Relaxed structures: R-3m KErS2(10-14) on R3m InGaZnO4(11-20)

3 cells of KErS2(10-14) on 2 of InGaZnO4(11-20), with [12-3-1] along [2-201]; the film is strained by −0.4% and −3.8% in the plane and +0.9% along its normal. The learned potential PET-MAD placed the film on the substrate, for up to three pairs of terminations. DFT then relaxed up to 6 Å on each side of the interface, with the rest of the substrate held and the rest of the film rigid, and the same atoms of each slab alone.

The interface (21 Er, 22 Ga, 22 In, 21 K, 88 O, 42 S and 22 Zn atoms), relaxed in r2SCAN+rVV10:
238
Lattice="-3.822 8.5737 0 -11.4659 0 0 0 0 50.4" pbc="T T F"
O -13.31 4.18 6.769
O -7.577 4.18 6.769
O -13.363 7.833 6.799
O -7.63 7.833 6.799
O -11.153 2.14 6.879
O -5.42 2.14 6.879
O -9.683 5.733 6.912
O -3.95 5.733 6.912
In -9.531 3.436 7.027
In -3.798 3.436 7.027
Ga -13.57 6.018 7.041
Ga -7.837 6.018 7.041
Zn -11.1 0.28 7.138
Zn -5.367 0.28 7.138
O -8.553 2 8.44
O -2.82 2 8.44
In -12.398 3.05 8.441
In -6.665 3.05 8.441
O -10.439 8.067 8.408
O -4.706 8.067 8.408
Zn -12.371 8.566 8.421
Zn -6.638 8.566 8.421
Ga -10.542 6.088 8.521
Ga -4.809 6.088 8.521
O -12.428 6.097 8.584
O -6.695 6.097 8.584
O -10.586 4.138 8.753
O -4.853 4.138 8.753
O -13.33 8.072 10.133
O -7.597 8.072 10.133
O -11.488 1.94 10.17
O -5.755 1.94 10.17
In -9.554 2.963 10.196
In -3.821 2.963 10.196
O -7.678 4.095 10.164
O -1.945 4.095 10.164
Ga -13.383 6.053 10.201
Ga -7.65 6.053 10.201
O -9.55 6.177 10.178
O -3.817 6.177 10.178
Zn -15.267 8.552 10.19
Zn -9.534 8.552 10.19
Zn -8.599 0.006 11.826
Zn -2.866 0.006 11.826
O -8.599 1.974 11.826
O -2.866 1.974 11.826
In -12.421 3.033 11.826
In -6.688 3.033 11.826
O -10.51 4.107 11.826
O -4.777 4.107 11.826
O -12.421 6.074 11.826
Ga -10.51 6.055 11.826
O -6.688 6.074 11.826
Ga -4.777 6.055 11.826
O -10.51 8.024 11.826
O -4.777 8.024 11.826
Zn -11.466 0.006 13.481
Zn -5.733 0.006 13.481
O -11.466 1.974 13.481
O -5.733 1.974 13.481
In -9.555 3.033 13.481
In -3.822 3.033 13.481
O -7.644 4.107 13.481
O -1.911 4.107 13.481
Ga -13.377 6.055 13.481
O -9.555 6.074 13.481
Ga -7.644 6.055 13.481
O -3.822 6.074 13.481
O -13.377 8.024 13.481
O -7.644 8.024 13.481
Zn -8.599 0.006 15.136
Zn -2.866 0.006 15.136
O -8.599 1.974 15.136
O -2.866 1.974 15.136
In -12.421 3.033 15.136
In -6.688 3.033 15.136
O -10.51 4.107 15.136
O -4.777 4.107 15.136
O -12.421 6.074 15.136
Ga -10.51 6.055 15.136
O -6.688 6.074 15.136
Ga -4.777 6.055 15.136
O -10.51 8.024 15.136
O -4.777 8.024 15.136
Zn -11.466 0.006 16.791
Zn -5.733 0.006 16.791
O -11.466 1.974 16.791
O -5.733 1.974 16.791
In -9.555 3.033 16.791
In -3.822 3.033 16.791
O -7.644 4.107 16.791
O -1.911 4.107 16.791
Ga -13.377 6.055 16.791
O -9.555 6.074 16.791
Ga -7.644 6.055 16.791
O -3.822 6.074 16.791
O -13.377 8.024 16.791
O -7.644 8.024 16.791
Zn -8.599 0.006 18.446
Zn -2.866 0.006 18.446
O -8.599 1.974 18.446
O -2.866 1.974 18.446
In -12.421 3.033 18.446
In -6.688 3.033 18.446
O -10.51 4.107 18.446
O -4.777 4.107 18.446
O -12.421 6.074 18.446
Ga -10.51 6.055 18.446
O -6.688 6.074 18.446
Ga -4.777 6.055 18.446
O -10.51 8.024 18.446
O -4.777 8.024 18.446
O -11.489 1.931 20.058
O -5.731 1.953 20.087
In -9.568 2.979 20.063
In -3.817 3.007 20.071
O -7.663 4.103 20.092
O -1.934 4.114 20.087
Ga -13.38 6.063 20.108
O -9.549 6.146 20.093
Ga -7.643 6.053 20.101
O -3.831 6.139 20.122
O -7.616 8.022 20.113
O -13.364 8.051 20.118
Zn -9.542 8.547 20.108
Zn -3.833 8.546 20.108
O -10.592 4.136 21.54
In -12.424 3 21.727
In -6.674 3.039 21.719
O -4.769 4.134 21.675
Zn -8.596 0.016 21.793
O -2.882 1.923 21.766
O -8.592 2.009 21.787
O -6.69 6.033 21.762
Ga -10.517 6.067 21.759
Ga -4.786 6.072 21.802
O -12.437 6.175 21.77
O -10.489 8.032 21.826
O -4.781 8.033 21.839
Zn -6.739 8.52 21.826
In -9.583 3.324 23.249
Zn -11.424 0.173 23.338
O -11.299 2.076 23.269
In -3.778 3.151 23.272
O -1.915 4.122 23.255
O -9.577 5.675 23.343
Zn -5.725 0.098 23.412
O -5.662 2.084 23.367
Ga -13.423 6.009 23.402
Ga -7.714 5.992 23.401
O -7.753 7.882 23.398
O -7.508 4.031 23.468
O -3.904 5.997 23.498
O -13.38 8.046 23.492
Er -6.648 2.951 25.232
K -12.396 2.978 25.506
Er -9.212 0.063 25.573
S -6.6 0.238 25.585
S -4.012 3.222 25.746
Er -4.194 5.901 25.668
S -12.952 5.978 25.706
K -3.482 0.176 25.764
S -9.326 2.777 25.789
S -6.848 5.719 25.775
S -4.284 8.552 25.813
K -9.952 5.849 25.865
S -6.694 3.015 28.301
S -9.244 0.132 28.39
S -4.165 5.876 28.426
Er -9.314 2.793 28.611
Er -6.813 5.647 28.608
Er -4.255 8.545 28.606
K -9.999 8.563 28.633
K -3.632 2.827 28.699
K -12.566 5.664 28.691
S -12.009 2.641 28.792
S -9.482 5.481 28.837
S -6.932 8.346 28.824
S -9.303 2.788 31.335
S -6.755 5.646 31.335
S -4.207 8.504 31.335
Er -11.999 2.596 31.54
K -6.266 2.595 31.541
Er -9.451 5.454 31.54
K -3.718 5.453 31.541
K -12.636 8.311 31.541
Er -6.903 8.312 31.54
S -3.231 2.402 31.745
S -12.149 5.26 31.745
S -9.601 8.117 31.745
S -11.942 2.584 34.274
S -9.394 5.442 34.274
S -6.846 8.3 34.274
K -8.905 2.391 34.48
Er -3.172 2.392 34.479
K -6.357 5.249 34.48
Er -12.09 5.25 34.479
Er -9.542 8.108 34.479
K -3.809 8.107 34.48
S -5.87 2.197 34.685
S -3.322 5.055 34.685
S -12.24 7.913 34.685
S -3.115 2.38 37.213
S -12.033 5.238 37.213
S -9.485 8.095 37.213
K -11.544 2.187 37.419
Er -5.811 2.188 37.419
K -8.996 5.045 37.419
Er -3.263 5.046 37.419
Er -12.181 7.904 37.419
K -6.448 7.903 37.419
S -8.509 1.993 37.624
S -5.961 4.851 37.624
S -14.879 7.709 37.624
S -5.803 2.164 40.216
S -3.255 5.022 40.216
S -12.173 7.88 40.216
Er -8.472 1.984 40.407
K -2.787 2.023 40.412
Er -5.924 4.842 40.407
K -11.705 4.881 40.412
Er -14.842 7.7 40.407
K -9.157 7.739 40.412
S -11.192 1.846 40.48
S -8.644 4.704 40.48
S -6.096 7.562 40.48
Er -11.262 1.911 43.139
Er -8.714 4.769 43.139
Er -6.167 7.627 43.139
S -8.547 2.047 43.173
S -5.999 4.905 43.173
S -14.917 7.763 43.173
S -2.393 1.66 43.559
K -5.472 1.852 43.559
S -11.311 4.518 43.559
K -2.924 4.71 43.559
S -8.763 7.376 43.559
K -11.842 7.568 43.559

The strained slab of R-3m KErS2(10-14) alone (21 Er, 21 K and 42 S atoms), relaxed in r2SCAN+rVV10:
84
Lattice="-3.822 8.5737 0 -11.4659 0 0 0 0 32" pbc="T T F"
K -3.488 0.133 6.968
S -6.596 0.355 7.003
K -12.405 2.991 6.953
S -4.048 3.213 6.998
K -9.858 5.85 6.986
S -12.966 6.071 7
Er -9.17 0.086 7.439
S -9.317 2.786 7.394
Er -6.622 2.945 7.439
S -6.769 5.645 7.395
Er -4.074 5.803 7.438
S -4.221 8.503 7.394
S -9.235 0.145 10.046
S -6.686 3.004 10.046
S -4.138 5.862 10.046
K -3.605 2.805 10.121
Er -9.388 2.851 10.132
K -12.525 5.662 10.124
Er -6.839 5.709 10.132
K -9.977 8.522 10.127
Er -4.293 8.568 10.132
S -12.038 2.651 10.317
S -9.49 5.509 10.317
S -6.942 8.367 10.317
S -9.332 2.82 12.874
S -6.784 5.678 12.874
S -4.236 8.535 12.874
Er -12.027 2.628 13.08
K -6.295 2.627 13.08
Er -9.479 5.486 13.08
K -3.747 5.485 13.08
K -12.665 8.343 13.08
Er -6.932 8.344 13.08
S -3.259 2.433 13.285
S -12.177 5.291 13.285
S -9.629 8.149 13.285
S -11.971 2.615 15.813
S -9.423 5.473 15.813
S -6.875 8.331 15.813
K -8.934 2.423 16.019
Er -3.201 2.424 16.019
Er -12.118 5.282 16.019
K -6.386 5.28 16.019
Er -9.57 8.14 16.019
K -3.837 8.138 16.019
S -5.898 2.229 16.224
S -3.35 5.087 16.224
S -12.268 7.945 16.224
S -3.144 2.411 18.753
S -12.062 5.269 18.753
S -9.514 8.127 18.753
K -11.572 2.218 18.958
Er -5.84 2.22 18.958
K -9.024 5.076 18.958
Er -3.291 5.078 18.958
Er -12.209 7.936 18.958
K -6.476 7.934 18.958
S -8.537 2.025 19.163
S -5.989 4.883 19.163
S -14.907 7.741 19.163
S -5.831 2.195 21.756
S -3.283 5.053 21.756
S -12.201 7.911 21.756
Er -8.5 2.015 21.947
Er -5.952 4.873 21.947
Er -14.87 7.731 21.947
S -11.221 1.877 22.019
K -2.815 2.055 21.952
S -8.673 4.735 22.019
K -11.733 4.913 21.952
S -6.125 7.593 22.019
K -9.185 7.771 21.952
Er -11.291 1.943 24.679
S -8.576 2.078 24.712
Er -8.743 4.801 24.679
S -6.028 4.936 24.712
Er -6.195 7.659 24.679
S -3.48 7.794 24.712
S -2.422 1.692 25.099
K -5.5 1.884 25.098
S -11.339 4.549 25.099
K -2.952 4.742 25.098
S -8.791 7.407 25.099
K -11.87 7.599 25.098
